Relaxed crystal structures

Mn7O8 (I-4), relaxed in r2SCAN+U:
{"group": "I-4", "cell": {"a": 6.334, "c": 9.735}, "sites": [["Mn", "2b", 0, 0, 0.5], ["Mn", "4f", 0, 0.5, -0.0026], ["Mn", "8g", 0.3076, 0.2984, 0.2629], ["O", "8g", 0.285, 0.061, 0.1255], ["O", "8g", 0.0394, 0.2601, 0.3753]]}

Mn5Fe2O8 (I-4m2), relaxed in r2SCAN+U:
{"group": "I-4m2", "cell": {"a": 6.737, "c": 8.884}, "sites": [["Mn", "2a", 0, 0, 0], ["Mn", "8h", 0.2456, 0.7456, 0.25], ["Fe", "4f", 0, 0.5, 0.0034], ["O", "8i", 0.2604, 0, 0.1214], ["O", "8i", 0.2775, 0, 0.6246]]}

MnO (P3), relaxed in r2SCAN+U:
{"group": "P3", "cell": {"a": 8.202, "c": 3.249}, "sites": [["Mn", "1a", 0, 0, 0], ["Mn", "3d", 0.1126, 0.4313, 0.9262], ["Mn", "3d", 0.3986, 0.2903, 0.4474], ["O", "1b", "1/3", "2/3", 0.1393], ["O", "3d", 0.0256, 0.7757, 0.9476], ["O", "3d", 0.4428, 0.0668, 0.4435]]}

YMn2O4 (P2/m), relaxed in r2SCAN+U:
{"group": "P2/m", "cell": {"a": 6.186, "b": 3.553, "c": 8.428, "beta": 104.89}, "sites": [["Y", "1a", 0, 0, 0], ["Y", "1e", 0.5, 0.5, 0], ["Mn", "2m", 0.7872, 0, 0.3642], ["Mn", "2n", 0.2927, 0.5, 0.3606], ["O", "2m", 0.7126, 0, 0.1316], ["O", "2m", 0.1286, 0, 0.3976], ["O", "2n", 0.2088, 0.5, 0.1156], ["O", "2n", 0.6395, 0.5, 0.3726]]}

MnO (Amm2), relaxed in r2SCAN+U:
{"group": "Amm2", "cell": {"a": 3.177, "b": 21.435, "c": 5.339}, "sites": [["Mn", "2a", 0, 0, 0], ["Mn", "4e", 0.5, 0.064, 0.5219], ["Mn", "4e", 0.5, 0.1515, 0.0164], ["Mn", "4d", 0, 0.2054, 0.5196], ["O", "2a", 0, 0, 0.414], ["O", "4e", 0.5, 0.063, 0.8992], ["O", "4e", 0.5, 0.1525, 0.4018], ["O", "4d", 0, 0.2047, 0.9017]]}
